Relaxed structures from a DFT study of interstitial H in amorphous In-Ga oxide (In:Ga = 1:5)

They can include metastable forms and reference structures, such as a clean host or a free molecule. Learned potentials proposed many of the starting structures, and made any amorphous part.

A periodic cell (Ga60HIn12O108, charge +1), relaxed in r2SCAN:
181
Lattice="12.9408 0 0 0 12.9408 0 0 0 12.9408" pbc="T T T"
O 9.585 12.311 0.077
Ga 6.184 5.368 0.21
In 12.217 8.205 0.161
O 6.037 8.59 0.245
Ga 10.04 1.193 0.37
O 8.283 1.743 0.432
O 5.789 1.999 0.421
O 2.901 2.243 0.384
Ga 7.866 8.323 0.448
Ga 5.137 10.301 0.428
O 8.549 9.982 0.672
In 2.745 0.233 0.848
O 7.567 4.283 0.821
O 6.516 11.597 0.88
O 0.193 3.324 1.078
O 0.015 6.091 1.099
O 1.061 8.467 1.098
Ga 5.63 0.248 1.154
O 11.686 0.586 1.168
Ga 9.405 4.239 1.289
O 11.811 10.831 1.342
O 10.486 2.772 1.351
O 10.614 8.205 1.428
Ga 1.969 3.394 1.487
Ga 1.91 6.791 1.517
O 1.413 11.821 1.519
O 2.815 5.049 1.579
Ga 7.07 2.576 1.752
O 8.061 7.083 1.772
In 2.264 9.951 1.848
O 5.572 5.967 1.89
Ga 12.094 2.182 2.149
O 10.408 5.487 2.178
In 9.995 10.111 2.151
O 4.448 10.433 2.227
Ga 12.684 12.343 2.212
O 4.217 0.18 2.4
O 6.883 0.846 2.567
Ga 4.332 4.839 2.699
O 3.107 8.02 2.71
O 0.625 1.117 2.794
Ga 12.206 5.834 2.849
Ga 9.731 7.194 2.811
O 5.299 3.245 2.956
O 8.37 3.212 3.012
Ga 6.773 6.831 3.107
O 2.118 3.2 3.335
O 1.179 6.479 3.405
O 9.639 11.835 3.377
Ga 4.467 9.013 3.503
Ga 7.935 12.648 3.537
O 6.178 8.451 3.734
O 9.244 8.892 3.702
Ga 4.89 11.903 3.704
O 11.24 2.137 3.942
O 11.37 7.155 3.904
O 1.398 9.737 3.869
O 6.715 11.359 3.973
O 12.371 11.81 4
O 12.682 4.475 4.081
Ga 9.457 2.269 4.246
O 8.54 6.261 4.19
Ga 1.624 1.625 4.289
Ga 1.639 4.803 4.315
O 3.478 5.23 4.297
Ga 1.868 7.983 4.347
Ga 4.816 2.18 4.421
In 7.436 4.288 4.586
O 6.064 5.786 4.557
O 4.098 10.491 4.665
Ga 1.055 11.308 4.745
In 7.621 9.64 4.791
O 8.518 0.834 4.948
Ga 10.748 11.506 4.941
O 2.095 12.803 4.877
O 4.871 0.389 4.977
Ga 12.116 3.141 5.251
O 3.563 8.13 5.288
Ga 11.791 8.124 5.367
O 3.221 2.211 5.489
O 6.186 2.867 5.5
O 9.17 3.601 5.483
In 4.455 6.296 5.711
O 0.719 2.308 5.781
O 11.558 9.931 5.788
Ga 8.894 6.827 5.886
O 0.577 7.601 5.871
O 9.046 10.844 5.908
Ga 3.356 0.344 6.193
O 1.595 4.889 6.245
O 7.603 8.054 6.32
Ga 4.031 9.801 6.368
H 12.871 10.411 6.431
O 10.684 12.805 6.358
O 0.846 10.84 6.536
Ga 8.738 12.59 6.523
O 10.405 7.711 6.625
O 6.896 12.841 6.702
Ga 6.803 1.76 6.785
O 11.362 3.376 6.888
Ga 2.079 3.085 7.025
O 5.837 9.923 6.953
O 3.887 11.713 7.094
Ga 0.708 6.222 7.18
Ga 9.539 3.741 7.339
O 9.093 5.599 7.281
Ga 5.667 11.757 7.547
In 10.302 9.704 7.579
O 4.456 6.506 7.711
O 8.104 2.655 7.811
O 3.062 9.09 7.781
O 2.645 1.156 7.866
O 3.728 3.57 7.923
Ga 7.033 8.832 7.888
Ga 1.554 10.048 8.068
Ga 10.888 12.827 8.223
O 5.778 1.82 8.309
O 12.067 6.114 8.286
Ga 10.257 6.566 8.404
O 8.378 9.945 8.434
O 9.004 12.782 8.439
Ga 12.089 3.075 8.618
O 0.966 3.408 8.581
O 0.057 9.166 8.643
O 1.625 6.753 8.696
Ga 4.527 4.941 8.774
O 11.178 11.141 8.838
Ga 3.306 7.478 8.915
O 11.867 1.197 8.986
Ga 4.117 1.944 9.059
O 10.42 3.737 9.147
O 6.36 4.704 9.12
O 6.234 11.664 9.244
O 10.449 8.268 9.348
Ga 2.193 0.094 9.447
Ga 6.95 2.912 9.354
O 6.602 7.791 9.351
O 1.496 11.373 9.359
Ga 8.05 11.547 9.459
In 12.879 7.424 9.804
O 3.989 0.168 9.861
O 9.077 5.976 9.889
Ga 7.223 6.11 9.964
O 3.871 5.955 10.134
In 12.669 10.564 10.258
Ga 1.48 3.13 10.425
O 3.605 8.549 10.41
O 3.344 2.897 10.501
O 1.232 1.186 10.601
O 8.187 2.874 10.737
O 5.758 2.283 10.818
O 12.491 3.175 10.838
Ga 9.677 9.17 10.827
Ga 12.289 1.136 10.867
Ga 9.982 3.199 10.854
Ga 5.291 12.236 10.908
O 8.592 10.64 10.965
In 5.57 8.426 11.125
O 0.719 8.774 11.304
O 12.299 12.273 11.45
O 7.125 12.826 11.394
Ga 9.928 6.264 11.507
O 11.776 6.631 11.494
O 5.567 10.492 11.505
O 10.584 1.593 11.553
O 1.586 4.614 11.621
O 6.589 6.418 11.679
O 11.203 9.791 11.739
Ga 3.22 5.461 11.793
Ga 7.208 1.695 11.879
O 8.996 7.807 11.921
Ga 2.472 8.647 11.925
Ga 4.401 2.652 12.118
O 10.171 4.576 12.254
O 4.649 4.485 12.523
In 12.547 4.66 12.479
Ga 7.946 11.493 12.594
O 4.403 12.791 12.585
O 2.801 6.99 12.716
Ga 11.189 11.498 12.682
O 3.26 9.954 12.912

A periodic cell (Ga60HIn12O108, charge +1), relaxed in HSE06:
181
Lattice="12.9408 0 0 0 12.9408 0 0 0 12.9408" pbc="T T T"
O 9.597 12.315 0.054
Ga 6.19 5.362 0.216
In 12.232 8.189 0.153
O 6.055 8.604 0.214
Ga 10.051 1.194 0.359
O 8.295 1.741 0.416
O 5.797 1.992 0.438
O 2.908 2.23 0.415
Ga 7.876 8.329 0.439
Ga 5.133 10.301 0.413
O 8.575 9.982 0.657
O 7.582 4.279 0.816
In 2.779 0.223 0.866
O 6.523 11.577 0.86
O 0.195 3.328 1.095
O 0.017 6.085 1.096
O 1.061 8.462 1.103
Ga 5.654 0.232 1.153
O 11.682 0.595 1.179
O 10.476 2.776 1.348
Ga 9.422 4.255 1.254
O 11.811 10.85 1.334
O 10.64 8.207 1.423
Ga 1.97 3.384 1.511
Ga 1.912 6.787 1.521
O 1.432 11.835 1.537
O 2.813 5.041 1.602
Ga 7.108 2.555 1.738
O 8.062 7.099 1.768
In 2.263 9.95 1.838
O 5.592 5.944 1.907
In 10.012 10.104 2.135
Ga 12.083 2.189 2.155
O 10.407 5.492 2.169
O 4.445 10.423 2.213
Ga 12.69 12.351 2.211
O 4.248 0.157 2.398
O 6.922 0.823 2.541
Ga 4.33 4.837 2.715
O 3.109 8.024 2.713
O 0.599 1.124 2.82
Ga 12.205 5.841 2.846
Ga 9.733 7.197 2.799
O 5.28 3.247 2.998
O 8.348 3.205 3.028
Ga 6.788 6.829 3.116
O 2.104 3.199 3.358
O 1.182 6.487 3.404
O 9.642 11.805 3.373
Ga 4.473 9.021 3.49
Ga 7.953 12.635 3.533
O 6.177 8.445 3.735
O 9.245 8.896 3.676
Ga 4.903 11.906 3.717
O 11.222 2.178 3.944
O 11.366 7.159 3.897
O 1.422 9.75 3.863
O 6.724 11.359 3.979
O 12.37 11.795 3.991
O 12.681 4.497 4.088
O 8.532 6.265 4.184
Ga 1.599 1.628 4.31
Ga 9.443 2.281 4.259
Ga 1.638 4.814 4.321
O 3.477 5.242 4.312
Ga 1.872 7.993 4.337
Ga 4.797 2.193 4.458
In 7.4 4.269 4.58
O 6.074 5.794 4.58
O 4.121 10.487 4.663
Ga 1.048 11.307 4.745
In 7.636 9.634 4.763
O 8.539 0.817 4.935
Ga 10.747 11.498 4.935
O 2.069 12.81 4.9
O 4.845 0.397 4.979
Ga 12.112 3.163 5.25
O 3.557 8.137 5.291
Ga 11.78 8.12 5.363
O 3.202 2.211 5.513
O 6.175 2.861 5.528
O 9.124 3.6 5.497
In 4.461 6.322 5.7
O 0.702 2.322 5.793
O 11.545 9.925 5.787
Ga 8.881 6.825 5.88
O 0.566 7.603 5.859
O 9.034 10.842 5.897
Ga 3.341 0.342 6.202
O 1.577 4.891 6.25
O 7.603 8.068 6.308
Ga 4.032 9.804 6.369
H 12.868 10.394 6.426
O 10.681 12.788 6.35
O 0.84 10.811 6.527
Ga 8.732 12.585 6.51
O 10.391 7.717 6.615
O 6.893 12.862 6.711
Ga 6.794 1.775 6.825
O 11.341 3.382 6.88
Ga 2.071 3.094 7.031
O 5.823 9.922 6.979
O 3.895 11.714 7.086
Ga 0.703 6.237 7.173
Ga 9.525 3.753 7.344
O 9.099 5.612 7.279
Ga 5.671 11.757 7.546
In 10.287 9.708 7.567
O 4.445 6.498 7.699
O 8.097 2.67 7.835
O 3.062 9.094 7.782
O 2.65 1.145 7.88
O 3.707 3.567 7.948
Ga 7.031 8.832 7.88
Ga 1.552 10.044 8.068
Ga 10.887 12.815 8.208
O 5.77 1.848 8.34
O 12.067 6.146 8.281
Ga 10.258 6.585 8.395
O 8.371 9.947 8.417
O 9.009 12.765 8.423
Ga 12.079 3.058 8.597
O 0.951 3.393 8.584
O 1.621 6.765 8.686
O 0.068 9.164 8.664
Ga 4.53 4.942 8.764
O 11.187 11.132 8.814
Ga 3.305 7.471 8.908
O 11.848 1.193 8.979
Ga 4.103 1.944 9.071
O 10.429 3.735 9.147
O 6.359 4.719 9.13
O 6.244 11.689 9.24
O 10.43 8.281 9.336
O 1.489 11.372 9.35
Ga 6.944 2.933 9.377
O 6.607 7.797 9.351
Ga 8.053 11.538 9.444
Ga 2.197 0.086 9.453
In 12.892 7.424 9.805
O 3.988 0.168 9.877
O 9.08 5.986 9.885
Ga 7.227 6.12 9.972
O 3.852 5.937 10.12
In 12.666 10.565 10.248
Ga 1.474 3.12 10.424
O 3.613 8.518 10.416
O 3.336 2.875 10.525
O 1.222 1.179 10.585
O 8.197 2.867 10.738
O 5.764 2.307 10.847
Ga 9.989 3.198 10.85
Ga 9.684 9.172 10.829
Ga 12.287 1.134 10.854
O 12.497 3.167 10.858
Ga 5.295 12.235 10.911
O 8.591 10.637 10.951
In 5.575 8.435 11.111
O 0.723 8.763 11.307
O 12.295 12.269 11.433
O 7.118 12.826 11.405
O 10.592 1.599 11.549
Ga 9.945 6.268 11.491
O 11.788 6.634 11.487
O 5.539 10.488 11.484
O 1.588 4.607 11.616
O 6.585 6.413 11.681
O 11.213 9.791 11.727
Ga 3.219 5.455 11.785
Ga 7.21 1.692 11.876
O 9.009 7.804 11.917
Ga 2.474 8.631 11.924
Ga 4.402 2.658 12.139
O 10.183 4.584 12.243
O 4.645 4.491 12.532
In 12.569 4.649 12.481
Ga 7.96 11.494 12.586
O 4.412 12.773 12.599
O 2.789 6.975 12.717
Ga 11.194 11.495 12.669
O 3.255 9.937 12.911

A periodic cell (Ga60HIn12O108, charge -1), relaxed in r2SCAN:
181
Lattice="12.9408 0 0 0 12.9408 0 0 0 12.9408" pbc="T T T"
O 9.58 12.328 0.066
Ga 6.167 5.363 0.194
In 12.201 8.203 0.195
O 6.035 8.616 0.189
Ga 10.033 1.206 0.392
O 2.871 2.253 0.418
Ga 7.864 8.364 0.419
Ga 5.12 10.29 0.4
O 8.274 1.733 0.459
O 5.79 2.034 0.453
O 8.517 10.031 0.673
In 2.725 0.224 0.788
O 7.558 4.287 0.837
O 6.466 11.616 0.832
O 1.123 8.487 0.958
Ga 5.607 0.27 1.134
O 0.194 3.354 1.135
O 0.008 6.131 1.116
O 11.654 0.597 1.214
Ga 9.393 4.275 1.324
O 10.512 8.214 1.332
O 10.475 2.803 1.358
O 11.794 10.835 1.394
Ga 1.937 6.785 1.532
O 1.373 11.842 1.471
Ga 1.978 3.401 1.559
O 2.834 5.044 1.652
O 8.028 7.095 1.689
Ga 7.074 2.572 1.776
In 2.249 9.982 1.85
O 5.545 5.981 1.854
Ga 12.072 2.208 2.178
O 10.4 5.519 2.228
In 9.958 10.106 2.167
O 4.454 10.406 2.202
O 4.187 0.132 2.345
Ga 12.678 12.357 2.26
O 6.868 0.83 2.569
O 3.082 8.032 2.697
O 0.585 1.126 2.819
Ga 4.36 4.895 2.812
Ga 9.672 7.217 2.782
Ga 12.197 5.929 2.883
O 5.257 3.245 3.003
O 8.35 3.224 3.033
Ga 6.762 6.831 3.074
O 2.049 3.193 3.405
O 1.161 6.497 3.39
O 9.65 11.845 3.357
Ga 4.438 9.018 3.512
Ga 7.937 12.626 3.533
O 11.451 7.437 3.721
O 9.148 8.88 3.667
Ga 4.906 11.893 3.667
O 6.114 8.399 3.788
O 1.271 9.72 3.758
O 6.719 11.333 3.946
O 11.208 2.221 3.965
O 12.356 11.856 4.047
O 12.639 4.559 4.125
O 8.335 6.241 4.059
Ga 1.552 1.593 4.343
Ga 9.423 2.303 4.285
Ga 1.777 8.013 4.345
Ga 1.594 4.819 4.354
O 3.398 5.265 4.366
O 5.877 5.713 4.44
Ga 4.773 2.189 4.467
In 7.356 4.311 4.583
O 4.107 10.505 4.63
O 4.812 0.382 4.927
O 8.539 0.822 4.925
In 7.556 9.587 4.886
Ga 0.938 11.182 4.865
Ga 10.731 11.472 4.955
O 1.964 12.777 4.955
Ga 12.077 3.222 5.282
H 10.45 5.888 5.299
O 3.424 8.185 5.307
Ga 11.758 8.147 5.373
O 3.174 2.183 5.523
O 6.157 2.856 5.537
O 9.045 3.584 5.55
In 4.432 6.416 5.697
O 0.65 2.327 5.814
Ga 9.144 6.643 5.793
O 11.649 9.981 5.753
O 0.526 7.548 5.858
O 9.047 10.855 5.877
Ga 3.32 0.29 6.181
O 1.524 4.863 6.291
O 7.784 7.899 6.273
Ga 3.628 9.947 6.325
O 1.712 10.459 6.341
O 10.696 12.801 6.384
Ga 8.747 12.587 6.497
O 6.909 12.859 6.669
Ga 6.801 1.766 6.827
O 10.505 7.808 6.787
O 6.03 9.871 6.806
O 11.296 3.376 6.917
Ga 2.037 3.07 7.038
O 3.994 11.734 7.091
Ga 0.66 6.22 7.206
Ga 9.486 3.782 7.393
O 9.007 5.606 7.413
Ga 5.771 11.625 7.452
O 4.429 6.482 7.703
In 10.556 9.719 7.652
Ga 7.185 8.759 7.792
O 2.603 1.127 7.862
O 8.1 2.632 7.881
O 3.687 3.537 7.935
O 3.175 9.105 7.963
Ga 1.516 9.933 8.059
Ga 10.857 12.863 8.244
O 5.758 1.836 8.332
O 12.052 6.056 8.341
Ga 10.246 6.588 8.418
O 8.538 9.85 8.445
O 8.983 12.774 8.424
Ga 12.061 3.085 8.627
O 0.938 3.389 8.615
O 12.873 9.209 8.584
Ga 4.519 4.918 8.737
O 1.579 6.84 8.691
Ga 3.308 7.471 8.948
O 11.852 1.213 9.015
Ga 4.08 1.915 9.038
O 11.158 11.217 8.967
O 6.344 4.698 9.121
O 10.415 3.726 9.203
O 6.284 11.619 9.19
O 6.648 7.793 9.304
O 1.432 11.364 9.272
Ga 2.176 0.061 9.426
Ga 6.925 2.913 9.395
Ga 8.095 11.455 9.388
O 10.551 8.216 9.482
O 3.98 0.131 9.814
In 12.808 7.457 9.806
O 9.085 5.969 9.939
Ga 7.235 6.108 9.944
O 3.813 5.895 10.095
In 12.695 10.597 10.308
O 3.326 2.841 10.513
Ga 1.471 3.105 10.453
O 3.611 8.46 10.511
O 1.226 1.147 10.601
O 5.751 2.27 10.839
O 8.163 2.922 10.79
Ga 9.693 9.195 10.841
Ga 5.315 12.258 10.85
Ga 12.278 1.145 10.896
O 12.506 3.149 10.916
Ga 9.961 3.227 10.907
O 8.577 10.644 10.963
In 5.605 8.457 11.063
O 0.733 8.808 11.234
O 7.111 12.853 11.395
Ga 9.931 6.298 11.538
O 11.788 6.631 11.549
O 5.523 10.523 11.47
O 12.322 12.298 11.521
O 10.56 1.604 11.572
O 1.589 4.601 11.638
O 6.557 6.407 11.648
Ga 3.227 5.443 11.783
O 11.211 9.819 11.775
Ga 7.198 1.711 11.906
O 8.961 7.837 11.893
Ga 2.442 8.627 11.994
Ga 4.377 2.605 12.133
O 10.166 4.606 12.298
O 4.394 0.005 12.502
O 4.642 4.456 12.502
In 12.561 4.672 12.516
Ga 7.933 11.526 12.576
O 2.814 6.951 12.739
Ga 11.191 11.511 12.73
O 3.234 10.009 12.9

A periodic cell (Ga60HIn12O108, charge -1), relaxed in HSE06:
181
Lattice="12.9408 0 0 0 12.9408 0 0 0 12.9408" pbc="T T T"
O 9.593 12.33 0.037
Ga 6.174 5.363 0.198
In 12.198 8.178 0.202
O 6.052 8.627 0.159
Ga 10.044 1.205 0.378
O 8.287 1.731 0.431
O 2.883 2.242 0.446
Ga 7.872 8.367 0.416
Ga 5.112 10.29 0.383
O 5.796 2.02 0.461
O 8.548 10.025 0.653
In 2.76 0.216 0.817
O 7.572 4.283 0.822
O 6.48 11.59 0.811
O 1.102 8.48 0.968
Ga 5.634 0.246 1.132
O 0.195 3.347 1.143
O 0.001 6.117 1.117
O 11.648 0.6 1.226
Ga 9.405 4.286 1.292
O 10.528 8.214 1.344
O 10.464 2.803 1.354
O 11.791 10.85 1.403
Ga 1.926 6.785 1.531
O 1.391 11.86 1.5
Ga 1.976 3.394 1.572
Ga 7.115 2.545 1.749
O 2.822 5.043 1.663
O 8.017 7.107 1.693
In 2.237 9.977 1.829
O 5.556 5.962 1.866
Ga 12.059 2.21 2.182
O 10.391 5.524 2.219
In 9.964 10.098 2.164
O 4.437 10.4 2.178
Ga 12.676 12.362 2.274
O 4.222 0.121 2.351
O 6.911 0.808 2.538
O 3.074 8.036 2.693
Ga 4.347 4.896 2.819
Ga 9.66 7.216 2.781
O 0.553 1.131 2.853
Ga 12.187 5.933 2.883
O 8.324 3.218 3.038
O 5.223 3.252 3.038
Ga 6.758 6.833 3.083
O 9.656 11.827 3.345
O 2.033 3.198 3.419
O 1.153 6.506 3.387
Ga 4.433 9.031 3.487
Ga 7.953 12.611 3.535
O 9.129 8.88 3.648
O 11.435 7.43 3.727
Ga 4.911 11.908 3.687
O 6.101 8.4 3.786
O 1.295 9.736 3.754
O 6.712 11.341 3.942
O 11.187 2.256 3.963
O 12.634 4.579 4.135
O 8.321 6.228 4.056
O 12.35 11.832 4.057
Ga 9.405 2.317 4.29
Ga 1.771 8.022 4.332
Ga 1.533 1.604 4.362
Ga 1.587 4.832 4.357
O 3.388 5.288 4.369
Ga 4.751 2.21 4.499
O 5.873 5.724 4.463
In 7.325 4.301 4.569
O 4.111 10.505 4.621
O 4.79 0.4 4.937
O 8.553 0.816 4.914
In 7.551 9.59 4.874
Ga 0.951 11.196 4.853
Ga 10.714 11.454 4.961
O 1.957 12.793 4.968
Ga 12.069 3.235 5.277
H 10.443 5.919 5.292
O 3.408 8.193 5.305
Ga 11.734 8.128 5.382
O 3.155 2.194 5.545
O 9.011 3.593 5.549
O 6.146 2.861 5.557
In 4.423 6.44 5.686
O 0.636 2.343 5.824
Ga 9.119 6.637 5.793
O 11.602 9.957 5.766
O 9.004 10.882 5.828
O 0.511 7.549 5.851
Ga 3.312 0.295 6.194
O 1.513 4.871 6.295
O 7.787 7.904 6.261
Ga 3.602 9.956 6.31
O 1.697 10.473 6.343
O 10.691 12.778 6.386
Ga 8.738 12.589 6.489
O 6.904 12.885 6.684
O 10.505 7.797 6.816
O 6.068 9.881 6.804
Ga 6.789 1.782 6.853
O 11.277 3.372 6.907
Ga 2.032 3.087 7.04
O 4.005 11.726 7.076
Ga 0.658 6.235 7.204
Ga 9.474 3.785 7.387
O 9.013 5.606 7.415
Ga 5.78 11.621 7.446
O 4.418 6.477 7.689
In 10.621 9.69 7.7
Ga 7.216 8.769 7.782
O 2.618 1.112 7.876
O 8.093 2.645 7.891
O 3.668 3.539 7.959
O 3.164 9.107 7.951
Ga 1.513 9.938 8.058
Ga 10.855 12.849 8.237
O 12.062 6.071 8.348
O 5.752 1.869 8.356
Ga 10.256 6.585 8.413
O 8.58 9.848 8.42
O 8.989 12.758 8.415
Ga 12.052 3.065 8.605
O 0.925 3.373 8.615
O 12.87 9.217 8.588
Ga 4.522 4.924 8.728
O 1.572 6.863 8.685
Ga 3.306 7.469 8.934
O 11.835 1.208 9.011
O 11.182 11.22 8.979
Ga 4.073 1.919 9.054
O 6.344 4.717 9.128
O 10.427 3.726 9.2
O 6.303 11.611 9.18
O 6.673 7.808 9.301
O 1.443 11.355 9.28
Ga 2.191 0.049 9.432
Ga 6.923 2.937 9.407
Ga 8.111 11.431 9.367
O 10.565 8.21 9.508
O 3.991 0.131 9.83
In 12.81 7.465 9.807
O 9.091 5.979 9.934
Ga 7.244 6.122 9.946
O 3.791 5.881 10.081
In 12.712 10.603 10.322
Ga 1.467 3.094 10.45
O 3.32 2.822 10.536
O 3.634 8.435 10.5
O 1.223 1.138 10.578
O 8.175 2.905 10.779
Ga 12.283 1.141 10.886
O 5.756 2.3 10.861
O 12.518 3.136 10.935
Ga 9.97 3.22 10.897
Ga 9.715 9.193 10.87
O 8.579 10.629 10.95
Ga 5.321 12.246 10.851
In 5.62 8.465 11.046
O 0.75 8.812 11.214
O 7.101 12.848 11.4
Ga 9.953 6.297 11.521
O 5.497 10.512 11.451
O 12.333 12.298 11.526
O 10.573 1.607 11.567
O 1.592 4.589 11.636
O 6.558 6.405 11.645
O 11.806 6.632 11.553
Ga 3.221 5.443 11.773
O 11.235 9.819 11.785
Ga 7.199 1.704 11.893
O 8.984 7.827 11.905
Ga 2.454 8.616 11.967
Ga 4.382 2.624 12.152
O 10.18 4.607 12.282
O 4.638 4.471 12.509
In 12.582 4.657 12.517
O 4.401 12.898 12.528
Ga 7.949 11.521 12.566
O 2.785 6.944 12.728
Ga 11.206 11.514 12.737
O 3.224 9.987 12.891

A periodic cell (Ga60HIn12O108, charge -1), relaxed in r2SCAN:
181
Lattice="12.9408 0 0 0 12.9408 0 0 0 12.9408" pbc="T T T"
O 9.572 12.318 0.068
Ga 6.154 5.376 0.221
In 12.187 8.197 0.159
O 6.038 8.608 0.253
Ga 10.034 1.203 0.392
O 2.886 2.242 0.385
Ga 5.12 10.302 0.44
O 8.282 1.758 0.46
O 5.785 2.03 0.454
Ga 7.861 8.332 0.468
O 8.547 9.994 0.678
In 2.738 0.223 0.81
O 7.549 4.296 0.813
O 6.499 11.607 0.882
O 1.092 8.48 0.968
Ga 5.631 0.267 1.145
O 0.19 3.314 1.078
O 12.932 6.117 1.102
O 11.641 0.606 1.213
Ga 9.379 4.268 1.296
O 10.466 2.808 1.363
O 11.791 10.855 1.376
Ga 1.962 3.372 1.515
Ga 1.917 6.8 1.534
O 10.621 8.231 1.479
O 1.377 11.84 1.464
O 2.788 5.038 1.64
Ga 7.062 2.597 1.776
O 8.031 7.103 1.8
In 2.243 9.971 1.832
O 5.553 5.981 1.905
Ga 12.059 2.226 2.192
O 10.369 5.526 2.175
In 9.972 10.134 2.184
O 4.417 10.438 2.214
Ga 12.675 12.363 2.245
O 4.206 0.186 2.362
O 6.885 0.863 2.568
O 3.082 8.022 2.679
O 0.579 1.123 2.781
Ga 4.311 4.888 2.765
Ga 12.175 5.858 2.848
Ga 9.693 7.218 2.845
O 5.297 3.297 3.015
O 8.329 3.272 3.035
Ga 6.721 6.883 3.14
O 2.126 3.128 3.355
O 1.142 6.484 3.412
O 9.653 11.876 3.384
Ga 4.416 9.06 3.554
Ga 7.953 12.688 3.551
O 6.157 8.527 3.696
O 9.197 8.917 3.721
O 1.272 9.712 3.739
Ga 4.897 11.964 3.693
O 12.66 4.375 3.904
O 11.198 2.175 3.977
O 11.32 7.133 3.952
O 6.72 11.412 3.966
O 12.385 11.84 4.049
O 8.471 6.286 4.215
Ga 1.559 1.556 4.294
Ga 9.427 2.353 4.28
Ga 1.597 4.766 4.286
O 3.423 5.189 4.359
Ga 1.811 8.02 4.352
Ga 4.746 2.261 4.478
In 7.32 4.346 4.591
O 5.942 5.866 4.584
O 4.119 10.597 4.652
In 7.561 9.679 4.832
Ga 1.013 11.195 4.827
O 2.057 12.765 4.86
O 4.843 0.461 4.95
O 8.514 0.886 4.958
Ga 10.756 11.513 4.965
O 3.536 8.275 5.208
Ga 12.164 3.179 5.27
Ga 11.779 8.169 5.38
O 3.156 2.213 5.537
O 9.062 3.667 5.508
O 6.121 2.925 5.563
O 0.618 2.115 5.801
In 4.295 6.401 5.795
O 0.548 7.635 5.839
O 11.58 9.976 5.78
Ga 8.872 6.857 5.905
O 9.027 10.89 5.892
Ga 3.32 0.332 6.165
O 1.15 4.609 6.16
O 7.577 8.074 6.323
O 1.747 10.493 6.323
Ga 3.73 9.981 6.364
O 10.679 12.823 6.385
Ga 8.735 12.629 6.521
H 2.574 6.416 6.556
O 10.386 7.745 6.631
O 6.895 12.885 6.701
Ga 6.774 1.794 6.81
O 11.302 3.355 6.871
O 5.791 9.944 6.913
Ga 1.99 3.016 7.015
Ga 0.964 6.248 7.106
O 3.94 11.823 7.14
Ga 9.5 3.771 7.345
O 9.089 5.632 7.302
Ga 5.706 11.734 7.524
In 10.36 9.725 7.584
O 8.091 2.658 7.84
O 4.698 6.592 7.811
O 2.597 1.172 7.874
O 3.659 3.619 7.918
Ga 6.978 8.869 7.872
O 3.147 9.079 7.935
Ga 1.51 9.939 8.02
Ga 10.863 12.849 8.245
O 5.741 1.875 8.33
O 12.091 6.133 8.269
Ga 10.294 6.581 8.398
O 8.382 9.963 8.382
O 8.984 12.813 8.448
Ga 12.061 3.09 8.588
O 0.935 3.37 8.607
O 12.903 9.175 8.585
Ga 4.566 4.957 8.733
O 1.649 6.752 8.781
Ga 3.367 7.474 8.944
O 11.126 11.173 8.902
O 11.843 1.216 9.005
Ga 4.056 1.964 9.023
O 6.388 4.707 9.149
O 10.413 3.749 9.156
O 1.409 11.379 9.241
O 6.253 11.688 9.241
Ga 2.175 0.063 9.424
Ga 6.942 2.919 9.391
O 6.684 7.863 9.407
O 10.431 8.286 9.364
Ga 8.068 11.522 9.43
O 3.968 0.172 9.848
In 12.873 7.413 9.769
O 9.08 5.988 9.896
Ga 7.227 6.141 9.97
O 3.889 5.906 10.133
In 12.664 10.563 10.253
Ga 1.464 3.108 10.44
O 3.331 2.873 10.51
O 3.616 8.482 10.507
O 1.223 1.157 10.605
O 8.204 2.868 10.753
Ga 9.67 9.17 10.841
Ga 12.281 1.135 10.88
O 5.773 2.296 10.854
Ga 9.998 3.202 10.867
O 12.479 3.162 10.883
Ga 5.295 12.262 10.889
O 8.569 10.63 10.962
In 5.58 8.453 11.137
O 0.714 8.793 11.24
O 7.119 12.847 11.419
Ga 9.929 6.266 11.505
O 11.772 6.641 11.504
O 5.56 10.524 11.517
O 12.297 12.271 11.469
O 10.572 1.587 11.569
O 1.58 4.597 11.627
O 6.586 6.425 11.695
Ga 3.214 5.447 11.774
O 11.193 9.796 11.762
Ga 7.216 1.71 11.905
O 9.009 7.809 11.956
Ga 2.431 8.624 11.975
Ga 4.391 2.637 12.126
O 10.168 4.582 12.261
O 4.628 4.476 12.543
In 12.551 4.663 12.495
O 4.41 12.872 12.547
Ga 7.93 11.499 12.591
O 2.796 6.951 12.733
Ga 11.183 11.504 12.703
O 3.241 9.983 12.895
